Relaxed structures: amorphous SiO2/HfO2 with an oxide layer of 75% Al and 25% Bi

Each slab has the added oxide between SiO2 below and HfO2 above. Learned potentials melted, quenched and relaxed it. DFT then relaxed only its middle, for up to 12 steps.

A slab (Al6Bi2Hf24O108Si24), relaxed in r2SCAN:
164
Lattice="10.5 0 0 0 10.5 0 0 0 29" pbc="T T F"
O 9.89 1.242 5.332
O 2.17 0.05 5.373
O 4.675 0.869 5.398
O 7.197 1.579 5.575
O 4.207 8.718 5.734
O 5.341 3.475 5.853
Si 0.76 0.581 6.025
Si 3.661 10.243 6.003
Si 5.706 1.906 6.118
O 4.379 6.017 6.112
O 2.787 3.875 6.214
Si 8.631 1.666 6.325
Si 4.265 4.461 6.567
Si 4.683 7.5 6.725
O 0.191 9.733 6.732
O 8.65 3.185 6.914
O 0.354 4.46 6.883
O 1.183 1.843 6.95
O 6.298 7.531 6.986
Si 1.56 3.396 7.162
O 8.454 5.859 7.289
Si 9.352 4.511 7.518
O 8.646 0.603 7.568
O 3.704 10.429 7.628
O 5.608 1.663 7.735
Si 7.62 7.162 7.873
O 8.622 8.437 7.87
Si 9.533 9.768 7.874
O 3.813 7.754 8.081
O 4.452 4.374 8.191
Si 4.726 0.668 8.658
O 2.054 3.38 8.707
O 9.582 4.357 9.114
Si 3.228 4.348 9.283
O 6.957 6.752 9.267
O 10.289 9.564 9.341
O 5.71 10.083 9.369
O 2.695 5.847 9.486
Si 3.269 7.352 9.515
O 10.225 6.899 9.685
O 3.902 1.312 9.899
O 2.049 8.304 9.952
Si 0.415 8.298 10.191
Si 9.924 5.418 10.338
O 4.538 7.498 10.502
O 7.805 0.572 10.572
Si 6.12 7.122 10.595
O 3.622 3.729 10.704
Si 6.514 10.046 10.781
Si 3.363 2.194 11.145
O 6.865 8.485 11.121
O 8.578 5.437 11.226
O 0.559 5.094 11.419
O 6.088 5.715 11.394
O 1.823 1.821 11.492
O 9.745 2.219 11.469
Si 8.218 1.771 11.57
O 7.279 3.107 11.565
O 0.308 8.376 11.813
Si 7.3 4.761 11.908
O 5.739 0.16 12.026
Si 0.546 2.071 12.452
O 4.123 2.045 12.566
O 8.084 0.957 13.116
O 0.226 0.627 13.238
Al 0.593 5.099 13.17
O 4.451 4.575 13.324
Bi 1.872 8.332 13.268
O 0.637 3.338 13.45
O 7.323 4.955 13.485
O 2.041 6.174 13.533
Al 6.235 0.773 13.559
O 4.225 7.682 13.611
Si 4.495 3.064 13.78
Si 9.359 0.2 14.044
Al 3.788 6.005 13.998
O 6.011 2.467 14.181
O 9.976 5.938 14.347
O 9.142 9.133 14.379
Al 4.983 8.707 14.839
O 5.884 10.157 14.77
O 3.484 2.792 14.984
Bi 7.798 3.723 15.078
O 9.334 1.107 15.346
Hf 9.61 7.437 15.526
O 0.901 8.281 15.493
O 4.16 5.837 15.725
O 6.089 7.681 15.819
O 3.604 9.006 15.892
O 6.698 5.045 16.233
Si 5.585 6.182 16.354
Al 3.225 2.357 16.571
O 2.226 0.872 16.711
Hf 2.026 9.315 16.814
O 7.504 2.286 16.921
Al 8.957 1.177 17
O 8.349 7.595 17.182
O 10.38 6.291 17.444
O 4.625 2.504 17.664
O 2.147 3.335 17.681
O 7.79 10.331 17.713
O 10.281 10.482 17.739
O 9.958 2.613 17.822
Hf 6.615 8.539 17.797
O 5.499 6.688 17.943
O 5.241 10.12 17.992
Hf 6.316 1.361 18.178
Hf 1.391 5.212 18.249
O 2.583 6.801 18.151
Hf 1.094 1.449 18.393
O 2.233 9.614 18.756
Hf 9.069 6.7 19.04
O 8.034 4.985 19.135
O 7.819 1.617 19.535
Hf 3.834 3.206 19.495
Hf 8.936 3.298 19.474
Hf 4.095 6.47 19.452
O 7.696 8.342 19.476
Hf 9.125 9.982 19.464
Hf 3.901 10.224 19.546
O 2.661 1.523 19.652
O 0.021 4.885 19.769
O 2.699 4.863 19.755
O 10.242 8.361 19.831
O 5.17 4.76 19.916
O 4.817 8.371 19.91
O 10.385 1.236 20.003
O 5.17 1.437 19.953
O 3.971 3.114 21.576
O 9.222 3.107 21.572
O 3.964 6.623 21.58
O 9.216 6.617 21.573
O 3.962 10.121 21.577
O 9.212 10.118 21.57
O 1.249 3.115 21.764
O 6.499 3.116 21.764
O 1.242 6.617 21.771
O 6.491 6.618 21.774
O 1.24 10.118 21.771
O 6.49 10.116 21.772
Hf 0.128 1.367 22.056
Hf 5.378 1.367 22.059
Hf 0.133 4.863 22.055
Hf 5.382 4.865 22.06
Hf 0.127 8.368 22.057
Hf 5.375 8.369 22.065
Hf 2.715 3.115 23.158
Hf 7.966 3.112 23.155
Hf 2.713 6.617 23.162
Hf 7.966 6.615 23.157
Hf 2.711 10.118 23.161
Hf 7.963 10.116 23.157
O 4.006 1.368 23.533
O 9.256 1.362 23.53
O 4.01 4.866 23.529
O 9.261 4.862 23.523
O 4.004 8.373 23.537
O 9.256 8.367 23.527
O 1.563 1.371 23.586
O 6.816 1.369 23.585
O 1.569 4.865 23.584
O 6.821 4.863 23.585
O 1.564 8.368 23.584
O 6.816 8.366 23.587

A slab (Al6Bi2Hf24O108Si24), relaxed in r2SCAN:
164
Lattice="10.5 0 0 0 10.5 0 0 0 29" pbc="T T F"
O 2.688 8.373 5.306
O 5.634 8.903 5.346
O 8.114 7.74 5.404
O 8.917 5.226 5.639
O 0.233 7.231 5.628
O 9.83 2.774 5.851
O 2.514 5.866 5.976
Si 4.132 8.754 6.008
O 1.936 1.716 6.127
O 7.098 3.295 6.055
Si 9.237 6.753 6.066
Si 1.753 7.309 6.154
Si 7.04 8.724 6.15
O 4.581 2.198 6.316
O 4.945 4.82 6.297
Si 8.638 3.799 6.352
O 7.721 10.191 6.37
O 3.812 10.216 6.616
O 10.269 0.332 6.723
Si 0.407 1.832 6.678
Si 5.612 3.394 6.72
Si 3.354 1.25 6.828
Si 3.883 5.871 6.872
O 4.424 7.41 6.896
Si 8.854 0.055 7.482
O 9.16 6.843 7.689
O 6.888 8.104 7.672
O 1.863 7.658 7.773
O 8.757 3.938 7.979
O 0.353 2.418 8.216
O 8.46 1.379 8.332
O 5.71 3.415 8.324
O 3.043 1.366 8.396
O 3.432 5.638 8.427
Si 8.254 7.881 8.544
O 9.001 9.326 8.526
Si 9.342 2.672 8.81
Si 2.546 6.866 9.051
O 3.626 7.941 9.569
Si 3.494 1.133 9.924
Si 5.389 3.381 9.893
O 4.55 10.407 9.902
O 8.047 7.255 9.972
O 4.083 2.569 10.319
O 1.565 6.535 10.264
O 9.536 2.892 10.394
O 6.612 2.586 10.647
O 5.154 4.825 10.621
Si 4.395 8.921 10.552
O 5.828 8.398 10.969
O 2.481 0.806 11.16
Si 8.39 6.487 11.319
O 0.075 8.557 11.319
O 9.897 5.997 11.423
O 7.486 5.181 11.52
Si 0.653 7.029 11.504
O 9.859 0.62 11.629
Si 9.711 2.219 11.863
O 3.477 9.028 11.909
Si 5.934 5.117 12.006
Si 6.762 2.409 12.249
Si 10.368 9.779 12.393
Al 6.252 7.919 12.539
Si 2.728 10.349 12.481
O 7.973 7.441 12.571
O 8.324 2.533 12.671
O 0.389 2.821 12.805
O 5.972 3.74 12.922
O 5.51 6.357 12.918
O 6.109 1.192 12.999
O 1.245 6.882 12.96
O 1.284 10.062 13.102
O 9.414 9.434 13.626
O 6.373 9.155 13.728
O 3.585 0.334 13.752
Si 0.748 3.177 14.37
Al 7.941 9.486 14.451
Hf 5.312 0.237 14.609
Al 1.196 6.363 14.583
O 2.303 2.988 14.734
O 0.394 4.762 14.652
Bi 8.67 6.328 14.749
O 2.692 6.89 15.202
O 7.683 0.516 15.284
O 10.373 2.161 15.327
Bi 6.547 3.485 15.353
O 4.646 4.564 15.563
O 4.999 1.979 15.684
O 10.432 7.125 15.698
O 8.054 8.193 15.722
Al 3.599 3.102 15.841
O 5.386 9.384 16.134
O 7.631 5.28 16.356
Hf 4.025 6.361 16.391
Hf 9.176 1.171 16.552
O 7.911 2.552 17.108
Hf 9.809 8.256 17.354
O 3.065 2.718 17.501
O 5.691 7.039 17.524
Hf 6.68 8.955 17.497
O 8.624 9.915 17.534
O 2.992 5.175 17.601
O 0.764 9.858 17.608
O 5.745 3.842 17.929
O 3.317 7.681 17.868
O 3.149 10.439 18.107
Hf 1.741 1.411 18.203
Hf 7.036 5.674 18.24
O 6.112 0.302 18.286
O 10.276 1.936 18.255
O 8.204 7.4 18.262
Al 2.096 8.869 18.338
O 0.857 7.426 18.439
Hf 6.653 2.138 18.636
Al 1.622 5.823 18.62
O 0.431 4.615 18.843
Hf 4.016 3.88 19.207
O 5.608 8.787 19.515
Hf 4.468 0.027 19.575
Hf 9.611 3.449 19.588
O 8.163 4.805 19.613
O 5.36 5.497 19.64
Hf 4.348 7.232 19.565
O 4.928 2.066 19.706
O 2.338 1.965 19.939
O 8.042 2.039 19.979
O 2.771 5.539 19.98
O 2.898 8.883 20.008
O 4.001 0.15 21.622
O 9.25 0.152 21.622
O 3.996 3.66 21.62
O 9.247 3.652 21.622
O 4.002 7.152 21.62
O 9.251 7.155 21.619
O 1.474 0.154 21.817
O 6.725 0.153 21.813
O 1.471 3.653 21.817
O 6.721 3.654 21.816
O 1.477 7.155 21.811
O 6.726 7.155 21.819
Hf 2.587 1.904 22.106
Hf 7.839 1.904 22.106
Hf 2.59 5.405 22.104
Hf 7.838 5.404 22.105
Hf 2.594 8.905 22.106
Hf 7.843 8.904 22.107
Hf 0.005 0.151 23.205
Hf 5.258 0.152 23.204
Hf 0.001 3.652 23.206
Hf 5.251 3.654 23.203
Hf 0.008 7.154 23.201
Hf 5.255 7.154 23.206
O 1.151 1.903 23.633
O 3.961 1.909 23.575
O 6.401 1.902 23.629
O 9.21 1.904 23.579
O 1.152 5.404 23.627
O 3.958 5.407 23.58
O 6.4 5.402 23.63
O 9.211 5.407 23.576
O 1.158 8.902 23.628
O 3.966 8.903 23.58
O 6.407 8.905 23.631
O 9.217 8.905 23.579

A slab (Al6Bi2Hf24O108Si24), relaxed in r2SCAN:
164
Lattice="10.5 0 0 0 10.5 0 0 0 29" pbc="T T F"
O 8.064 9.692 5.3
O 6.904 7.275 5.542
O 8.141 2.042 5.742
O 1.685 6.778 5.811
O 9.667 7.594 5.816
O 1.143 9.414 5.805
O 4.306 6.373 5.938
Si 8.178 8.204 6.005
O 1.596 1.596 6.119
O 2.412 4.269 6.179
Si 8.206 0.493 6.295
Si 0.683 7.931 6.339
O 10.346 3.455 6.494
Si 2.838 5.842 6.465
Si 5.647 7.048 6.594
Si 0.858 0.258 6.687
O 9.749 0.4 6.809
Si 1.409 3.101 6.752
Si 8.802 3.103 6.818
O 8.108 4.556 6.993
O 5.395 8.51 7.323
O 6.993 0.261 7.39
O 7.948 8.412 7.626
O 6.148 6.028 7.742
O 0.767 7.976 7.97
O 2.857 6.079 8.059
Si 6.639 9.309 8.058
O 8.52 2.298 8.215
O 1.36 10.481 8.21
O 1.627 2.932 8.339
Si 7.375 5.182 8.31
Si 0.899 9.18 9.06
O 6.852 3.969 9.244
O 8.331 6.027 9.335
Si 7.629 2.588 9.559
Si 2.823 5.854 9.65
O 6.374 9.372 9.623
Si 2.025 3.046 9.898
O 10.053 9.473 9.863
O 6.586 1.437 10.016
O 3.025 4.319 10.019
O 2.109 8.99 10.113
O 1.452 6.467 10.382
O 3.768 6.922 10.495
O 2.859 1.863 10.648
O 0.627 3.203 10.664
Si 6.673 10.495 10.749
O 8.591 2.791 10.814
Si 8.523 6.158 10.943
Si 2.39 7.682 11.001
Si 9.369 9.241 11.297
O 8.15 10.283 11.338
O 8.964 7.663 11.354
Si 9.827 3.497 11.557
O 9.617 5.121 11.551
O 7.184 5.906 11.81
O 5.695 10.2 11.968
Si 2.869 1.721 12.273
O 2.13 8.076 12.537
O 1.991 0.378 12.595
O 10.183 9.493 12.647
O 2.28 3.151 12.83
O 4.292 1.476 13.029
O 9.873 2.905 13.051
Si 5.063 0.063 13.412
Si 6.991 5.584 13.39
Si 2.333 9.475 13.363
O 5.405 5.478 13.621
O 3.904 9.475 13.716
O 7.699 4.207 13.886
Bi 9.692 7.743 14.146
Bi 9.841 0.704 14.421
Si 1.879 3.499 14.382
O 7.75 6.702 14.366
Al 9.302 3.77 14.585
O 6.064 10.484 14.656
O 0.562 4.314 14.776
O 1.5 9.43 14.754
Al 4.942 4.421 14.865
O 8.562 9.502 14.873
O 1.988 2.033 15.083
O 3.222 4.149 15.134
O 5.273 2.657 15.192
O 8.493 2.247 15.352
Al 7.022 9.553 15.806
Al 3.582 2.317 15.879
Al 6.933 2.984 15.857
O 6.215 4.715 16.133
O 9.044 4.632 16.227
O 9.61 7.507 16.242
Al 1.912 10.34 16.232
O 3.528 0.607 16.413
O 0.232 0.503 16.47
O 6.597 7.97 16.512
Hf 7.9 6.267 16.667
O 6.941 10.397 17.401
O 6.571 2.595 17.605
O 3.991 2.802 17.593
O 1.756 9.225 17.628
O 1.387 6.097 17.684
O 1.209 2.731 17.803
Hf 0.011 4.572 17.825
O 4.109 6.066 17.799
Hf 5.065 0.863 17.933
Hf 0.125 7.798 18.003
O 4.49 9.46 18.075
Hf 5.305 4.447 18.196
O 6.66 6.016 18.208
Hf 5.353 7.626 18.218
Hf 10.332 1.199 18.329
O 9.347 6.172 18.329
O 9.292 3.045 18.468
O 9.45 9.337 18.484
Hf 2.551 2.695 19.321
Hf 2.607 6.067 19.344
Hf 7.708 9.786 19.317
O 3.652 0.93 19.395
Hf 7.615 2.553 19.418
Hf 2.8 9.48 19.382
O 3.715 4.34 19.591
O 1.177 0.865 19.728
O 6.308 0.899 19.719
O 8.849 0.941 19.69
O 1.112 4.439 19.734
O 3.774 7.733 19.681
O 6.518 8.208 19.726
O 6.359 4.067 19.831
O 1.207 7.848 19.775
O 2.34 2.634 21.461
O 7.595 2.631 21.469
O 2.344 6.13 21.46
O 7.595 6.124 21.465
O 2.34 9.627 21.46
O 7.589 9.633 21.467
O 5.065 2.63 21.654
O 10.316 2.634 21.665
O 5.068 6.13 21.662
O 10.316 6.134 21.657
O 5.064 9.633 21.662
O 10.309 9.63 21.652
Hf 0.925 0.88 21.941
Hf 0.93 4.384 21.946
Hf 6.182 4.379 21.948
Hf 0.929 7.884 21.942
Hf 6.178 7.881 21.948
Hf 6.18 0.882 21.952
Hf 3.592 2.63 23.044
Hf 3.592 6.129 23.048
Hf 3.589 9.63 23.047
Hf 8.843 9.63 23.049
Hf 8.843 2.631 23.055
Hf 8.845 6.13 23.05
O 2.293 0.88 23.413
O 7.546 0.884 23.428
O 2.294 4.385 23.423
O 7.546 4.38 23.427
O 2.296 7.882 23.417
O 7.549 7.88 23.419
O 4.734 0.885 23.473
O 9.988 0.876 23.468
O 4.736 4.376 23.468
O 9.99 4.385 23.473
O 4.737 7.88 23.473
O 9.991 7.883 23.47

A slab (Al6Bi2Hf24O108Si24), relaxed in r2SCAN:
164
Lattice="10.5 0 0 0 10.5 0 0 0 29" pbc="T T F"
O 3.106 8.949 5.299
O 0.48 10.253 5.328
O 5.95 8.423 5.45
O 4.925 0.256 5.78
O 8.492 9.428 5.887
O 8.967 1.576 6.028
Si 4.584 9.181 5.977
Si 1.683 9.349 6.022
O 7.892 6.78 6.125
Si 9.61 0.079 6.206
Si 7.364 8.308 6.294
O 0.907 7.991 6.415
O 6.48 2.259 6.543
O 8.209 4.13 6.718
O 10.202 5.732 6.838
Si 5.309 1.259 6.984
Si 8.014 2.541 6.95
Si 8.597 5.654 7.069
O 2.145 10.183 7.334
O 3.987 2.076 7.352
Si 0.682 6.831 7.494
O 4.511 8.769 7.571
O 10.131 0.107 7.764
O 2.105 6.207 7.865
O 7.072 8.589 7.878
O 5.833 0.377 8.246
Si 1.116 0.447 8.327
O 1.533 2.036 8.312
O 8.243 2.182 8.522
Si 5.747 9.278 8.516
Si 3.064 2.583 8.55
O 3.358 4.165 8.618
O 8.265 6.064 8.619
O 0.012 7.313 8.898
Si 2.675 5.5 9.185
Si 9.111 6.93 9.705
O 1.306 10.307 9.809
O 9.799 3.571 9.948
O 3.485 2.021 9.995
Si 8.447 2.692 10.016
O 3.826 6.273 10.028
O 5.681 8.986 10.069
O 1.467 5.099 10.165
O 7.102 3.475 10.408
O 8.165 8.037 10.42
Si 0.061 4.696 10.803
O 9.601 5.985 10.928
O 8.751 1.495 11.142
Si 6.712 8.33 11.149
Si 1.717 10.121 11.363
Si 3.823 1.697 11.53
Si 4.585 6.104 11.47
O 5.963 6.948 11.569
O 3.202 0.183 11.724
O 5.413 1.946 11.749
O 5.07 4.569 11.722
Si 6.206 3.388 11.775
O 1.638 8.56 11.83
O 0.61 0.594 12.144
O 0.338 4.077 12.253
Si 9.569 1.038 12.429
O 6.851 9.333 12.375
O 3.502 6.674 12.561
O 3.109 2.614 12.651
O 7.307 3.405 12.929
Si 2.171 7.524 13.017
O 1.005 6.4 13.366
O 9.201 10.265 13.442
Si 0.525 4.86 13.658
O 9.638 2.043 13.81
Al 7.668 9.401 13.89
Al 8.41 3.454 14.235
O 2.451 8.414 14.298
O 9.539 4.836 14.361
O 7.941 7.769 14.375
Al 0.03 0.554 14.628
Hf 2.881 2.62 14.574
O 1.536 4.023 14.565
O 1.766 0.943 14.739
O 5.674 4.87 14.698
O 5.182 2.084 14.894
O 6.96 10.174 15.302
Bi 5.803 6.821 15.381
Al 2.253 9.658 15.496
Bi 9.414 6.993 15.641
Al 5.502 0.534 15.658
O 7.415 3.315 15.684
Si 5.638 3.533 15.655
O 0.353 9.73 15.701
O 3.959 10.199 15.788
O 3.871 3.763 15.925
O 7.555 6.146 16.374
O 2.216 8.784 17.231
O 5.083 6.172 17.327
O 5.714 0.777 17.436
O 5.768 3.622 17.372
O 9.075 8.442 17.377
O 2.239 6.056 17.484
O 5.681 8.72 17.543
O 9.157 0.505 17.554
O 2.094 0.683 17.645
O 9.45 3.297 17.592
Hf 7.779 4.412 17.619
O 9.591 5.687 17.656
O 1.82 3.594 17.766
Hf 3.636 4.642 17.773
Hf 0.389 9.823 17.829
Hf 3.904 9.842 17.915
Hf 7.446 9.756 17.852
Al 0.307 4.386 18.333
Hf 2.154 7.173 19.04
Hf 5.616 7.178 19.02
Hf 9.188 1.886 19.09
Hf 2.075 2.05 19.115
Hf 5.671 2.043 19.068
O 3.915 3.06 19.125
Hf 9.16 7.106 19.081
O 7.45 3.033 19.18
O 0.405 8.285 19.15
O 7.406 5.75 19.307
O 3.865 8.323 19.26
O 7.445 8.295 19.282
O 0.37 0.506 19.523
O 7.364 0.496 19.483
O 4.019 0.567 19.514
O 0.321 3.04 19.611
O 0.511 5.735 19.587
O 3.928 5.781 19.552
O 2.167 1.657 21.179
O 5.668 1.657 21.183
O 9.168 1.658 21.182
O 2.17 6.909 21.188
O 5.668 6.905 21.185
O 9.172 6.909 21.185
O 2.172 4.382 21.378
O 5.671 4.378 21.379
O 9.172 4.382 21.382
O 2.172 9.63 21.381
O 5.672 9.628 21.377
O 9.17 9.63 21.379
Hf 0.42 0.245 21.663
Hf 3.922 0.243 21.663
Hf 7.422 0.245 21.666
Hf 0.421 5.497 21.67
Hf 3.922 5.495 21.668
Hf 7.421 5.494 21.667
Hf 2.171 2.907 22.765
Hf 5.67 2.906 22.768
Hf 9.171 2.906 22.768
Hf 2.17 8.159 22.773
Hf 5.67 8.157 22.769
Hf 9.17 8.158 22.77
O 0.42 1.612 23.135
O 3.92 1.611 23.133
O 7.421 1.611 23.14
O 0.42 6.863 23.144
O 3.922 6.862 23.141
O 7.421 6.862 23.139
O 0.423 4.052 23.192
O 3.921 4.053 23.193
O 7.419 4.052 23.194
O 0.42 9.305 23.192
O 3.922 9.304 23.193
O 7.419 9.303 23.193

A slab (Al6Bi2Hf24O108Si24), relaxed in r2SCAN:
164
Lattice="10.5 0 0 0 10.5 0 0 0 29" pbc="T T F"
O 5.563 3.87 5.41
O 8.309 4.967 5.424
O 2.836 3.386 5.644
O 0.028 6.51 5.684
O 0.514 9.245 5.8
O 0.252 3.848 5.908
O 1.137 1.319 6.102
Si 7.028 4.199 6.112
Si 9.777 5.136 6.146
O 6.629 0.207 6.305
O 9.182 0.542 6.324
O 7.637 2.713 6.32
Si 4.324 3.213 6.286
O 4.456 1.588 6.415
Si 1.472 2.885 6.381
Si 0.607 7.782 6.514
O 4.326 9.26 6.464
Si 0.201 0.11 6.635
Si 7.81 1.194 6.82
O 2.194 7.564 6.832
Si 5.103 0.162 6.857
O 6.644 5.121 7.407
Si 3.623 8.075 7.403
O 4.559 6.758 7.616
O 4.365 4.037 7.709
O 9.522 5.233 7.733
O 10.154 7.907 7.837
O 1.792 2.909 7.972
Si 5.218 5.362 8.175
O 0.399 10.289 8.256
O 7.838 1.337 8.422
O 5.194 0.178 8.464
O 3.38 8.829 8.828
Si 10.381 8.952 9.069
O 2.983 0.952 9.323
Si 9.735 4.826 9.29
Si 3.998 10.227 9.411
Si 2.016 2.223 9.507
O 8.859 3.494 9.604
O 5.581 5.612 9.687
Si 7.775 2.277 9.773
O 0.789 4.635 9.798
O 8.957 9.356 9.792
O 9.28 6.111 10.186
O 0.673 8.116 10.208
O 6.365 2.942 10.344
O 0.884 1.497 10.513
O 2.703 3.348 10.473
O 3.195 5.918 10.685
O 4.77 10.031 10.784
O 8.141 1.191 10.906
Si 2.013 4.779 10.966
Si 4.789 6.083 10.995
Si 10.29 7.036 11.072
Si 8.546 10.155 11.152
O 5.341 7.54 11.423
O 0.883 6.005 11.806
Si 5.552 9.106 11.822
Si 0.89 0.597 11.897
Si 5.945 3.443 11.87
O 7.177 9.462 11.869
O 9.932 10.329 12.021
O 5.341 5.011 12.076
O 2.136 10.006 12.061
O 9.451 7.708 12.229
O 4.756 2.637 12.606
O 7.312 3.521 12.694
O 2.426 4.535 12.729
O 1.058 1.521 13.209
O 2.727 7.654 13.183
O 4.67 9.392 13.159
Al 1.846 6.191 13.3
Si 3.019 9.242 13.254
Bi 8.189 6.432 13.439
Al 3.559 3.401 13.598
Al 7.753 3.459 14.34
O 9.203 4.6 14.467
O 6.43 7.424 14.539
O 2.625 9.907 14.688
Bi 8.104 9.383 14.839
O 1.147 6.191 14.92
O 9.154 7.603 14.862
O 8.015 1.897 14.988
O 3.155 2.26 14.97
O 4.034 4.494 14.972
Hf 1.496 1.056 15.071
O 6.735 4.502 15.388
Hf 5.275 6.064 15.368
O 10.143 0.083 15.52
O 0.317 2.712 15.753
O 3.524 7.052 15.924
Al 9.32 1.753 16.075
Hf 10.186 4.673 16.15
Si 1.927 6.928 16.203
Al 3.792 3.261 16.32
O 1.531 8.389 16.823
O 8.171 9.256 16.915
O 1.871 0.44 17.18
O 5.289 2.855 17.21
O 8.909 3.305 17.205
O 8.726 5.704 17.178
O 1.339 5.774 17.242
O 5.596 5.726 17.268
O 5.368 10.228 17.42
O 2.445 3.354 17.462
Hf 7.021 4.161 17.509
Hf 3.458 9.452 17.466
O 9.147 0.9 17.611
Hf 10.363 9.7 17.564
Al 6.884 9.432 18.104
O 3.964 7.938 18.506
O 9.895 8.196 18.663
O 6.921 7.824 18.818
Hf 2.037 1.533 18.944
Hf 5.422 1.508 18.889
Hf 1.811 4.666 18.882
O 7.149 2.655 18.977
Hf 5.262 6.617 19.034
Hf 8.824 6.628 18.955
Hf 9.154 2.061 19.143
O 0.508 2.913 19.157
O 3.435 10.427 19.239
O 7.001 0.086 19.421
O 0.219 0.251 19.364
O 3.73 2.426 19.419
O 3.624 5.306 19.438
O 7.085 5.279 19.353
O 10.467 5.396 19.462
O 1.848 1.271 21.063
O 5.353 1.268 21.062
O 8.851 1.272 21.063
O 1.857 6.521 21.076
O 5.356 6.52 21.076
O 8.859 6.525 21.082
O 1.852 3.994 21.267
O 5.355 3.993 21.265
O 8.854 3.998 21.271
O 1.857 9.241 21.26
O 5.355 9.239 21.261
O 8.856 9.244 21.268
Hf 0.106 10.36 21.544
Hf 3.606 10.358 21.542
Hf 7.104 10.357 21.546
Hf 0.105 5.112 21.564
Hf 3.604 5.109 21.556
Hf 7.104 5.112 21.561
Hf 5.353 2.519 22.649
Hf 1.851 2.519 22.651
Hf 8.852 2.519 22.652
Hf 1.858 7.775 22.658
Hf 5.355 7.773 22.659
Hf 8.858 7.776 22.665
O 0.1 1.224 23.02
O 3.603 1.226 23.014
O 7.101 1.225 23.019
O 0.113 6.479 23.039
O 3.608 6.478 23.031
O 7.106 6.478 23.036
O 0.102 3.666 23.085
O 3.602 3.667 23.08
O 7.101 3.666 23.084
O 0.109 8.922 23.078
O 3.606 8.923 23.079
O 7.104 8.921 23.08

A slab (Al6Bi2Hf24O108Si24), relaxed in r2SCAN:
164
Lattice="10.5 0 0 0 10.5 0 0 0 29" pbc="T T F"
O 8.124 0.929 5.328
O 9.106 3.44 5.528
O 7.974 6.078 5.472
O 7.489 8.835 5.545
O 5.513 0.102 5.641
O 0.269 1.223 5.6
Si 9.298 1.867 5.966
Si 7.098 10.354 5.989
O 2.879 0.58 6.14
O 4.642 2.486 6.232
Si 7.268 7.373 6.225
Si 8.251 4.642 6.25
O 5.643 7.14 6.265
O 6.774 4.021 6.45
O 1.047 9.253 6.404
Si 1.318 0.357 6.52
Si 4.408 0.924 6.524
O 4.247 4.987 6.487
O 2.831 7.26 6.584
Si 5.257 3.793 6.919
Si 4.265 6.544 6.907
Si 1.547 7.996 7.311
O 7.22 0.104 7.601
O 9.171 1.807 7.586
O 9.016 5.047 7.639
O 0.276 7.023 7.593
O 8.074 7.434 7.659
O 4.71 0.629 8.114
O 1.049 0.831 8.057
Si 9.333 6.546 8.213
O 5.75 8.758 8.418
O 5.366 3.629 8.531
O 4.401 6.579 8.529
Si 10.263 1.562 8.738
O 2.059 8.61 8.718
Si 6.03 10.327 8.655
O 2.837 3.448 9.091
Si 5.125 7.674 9.437
O 0.266 2.9 9.494
Si 4.311 3.745 9.737
O 9.659 0.541 9.849
O 9.428 6.572 9.853
O 6.435 0.16 10.144
Si 1.7 3.076 10.227
Si 2.472 8.364 10.247
O 6.198 6.982 10.415
O 4.086 8.431 10.414
O 1.996 6.849 10.535
O 4.071 5.085 10.646
O 4.812 2.599 10.739
O 2.083 1.713 11.032
O 9.614 8.788 11.225
O 1.934 9.54 11.19
O 1.644 4.328 11.261
Si 9.562 10.405 11.329
Si 2.671 5.6 11.356
Si 9.455 7.18 11.365
Si 6.647 10.475 11.727
Si 1.786 0.442 11.999
O 8.182 0.367 12.037
Si 6.49 7.347 11.954
O 8.039 6.904 12.15
Si 5.382 2.51 12.237
O 6.429 8.954 12.184
O 0.185 0.498 12.327
O 6.803 3.276 12.324
O 5.635 0.913 12.524
O 10.476 6.534 12.463
O 2.963 6.145 12.804
O 5.689 6.764 13.211
O 4.289 2.993 13.292
O 2.637 0.442 13.357
Bi 8.206 3.235 13.82
Al 4.054 6.811 13.95
Si 0.145 6.717 14.098
O 0.645 8.218 14.388
O 3.656 8.34 14.63
O 7.572 1.44 14.749
Al 3.863 2.158 14.703
O 1.073 5.606 14.838
O 9.174 6.5 14.829
Bi 7.617 7.825 14.835
Al 2.991 9.901 14.76
O 7.037 4.475 14.991
O 4.061 5.517 15.203
O 4.237 0.546 15.372
O 2.318 2.729 15.416
Al 0.297 9.109 15.827
O 9.035 9.45 15.792
O 1.577 10.376 15.891
O 4.924 2.865 16.015
Hf 2.336 4.63 15.968
Hf 5.69 4.8 16.281
O 6.234 6.982 16.339
Hf 8.268 0.75 16.384
O 9.946 1.668 16.528
Hf 1.34 1.643 17.038
Hf 5.136 1.136 17.103
O 7.011 2.189 17.316
O 0.533 8.253 17.318
O 0.996 3.857 17.438
O 3.741 4.644 17.51
O 6.777 10.11 17.566
O 4.232 9.565 17.708
Hf 5.699 8.136 17.949
O 3.314 1.428 18.04
O 7.025 4.756 18.029
O 0.818 0.963 18.849
O 7.434 7.724 18.8
O 4.934 6.675 19.043
Hf 7.112 2.873 19.136
O 1.781 6.194 19.14
Hf 0.513 7.864 19.13
Hf 0.428 4.605 19.209
O 9.648 6.276 19.183
O 5.654 1.27 19.305
O 8.395 1.054 19.412
Hf 3.702 5.165 19.373
Hf 7.673 5.958 19.448
Hf 3.596 10.404 19.361
Al 6.905 10.464 19.494
Al 10.02 0.353 19.774
O 8.912 3.856 19.814
O 9.484 9.161 19.832
O 2.093 3.801 19.95
O 5.479 3.934 19.907
O 2.077 9.1 19.855
O 5.524 9.309 19.889
O 0.265 5.168 21.506
O 3.762 5.177 21.504
O 7.261 5.178 21.506
O 0.261 10.418 21.503
O 3.761 10.425 21.499
O 7.261 10.426 21.501
O 0.263 2.642 21.697
O 3.762 2.651 21.7
O 7.265 2.652 21.694
O 0.262 7.892 21.688
O 3.763 7.899 21.701
O 7.261 7.899 21.7
Hf 2.012 3.764 21.989
Hf 5.513 3.768 21.985
Hf 9.015 3.766 21.988
Hf 2.011 9.013 21.981
Hf 5.511 9.016 21.987
Hf 9.013 9.015 21.982
Hf 0.261 1.175 23.088
Hf 3.761 1.178 23.085
Hf 7.262 1.182 23.084
Hf 0.262 6.43 23.086
Hf 3.761 6.428 23.09
Hf 7.261 6.431 23.091
O 2.01 2.325 23.517
O 5.514 2.328 23.509
O 9.012 2.327 23.514
O 2.014 5.135 23.46
O 5.51 5.137 23.459
O 9.012 5.137 23.459
O 2.007 7.577 23.512
O 5.512 7.579 23.518
O 9.015 7.579 23.511
O 2.01 10.383 23.453
O 5.509 10.388 23.456
O 9.011 10.385 23.454
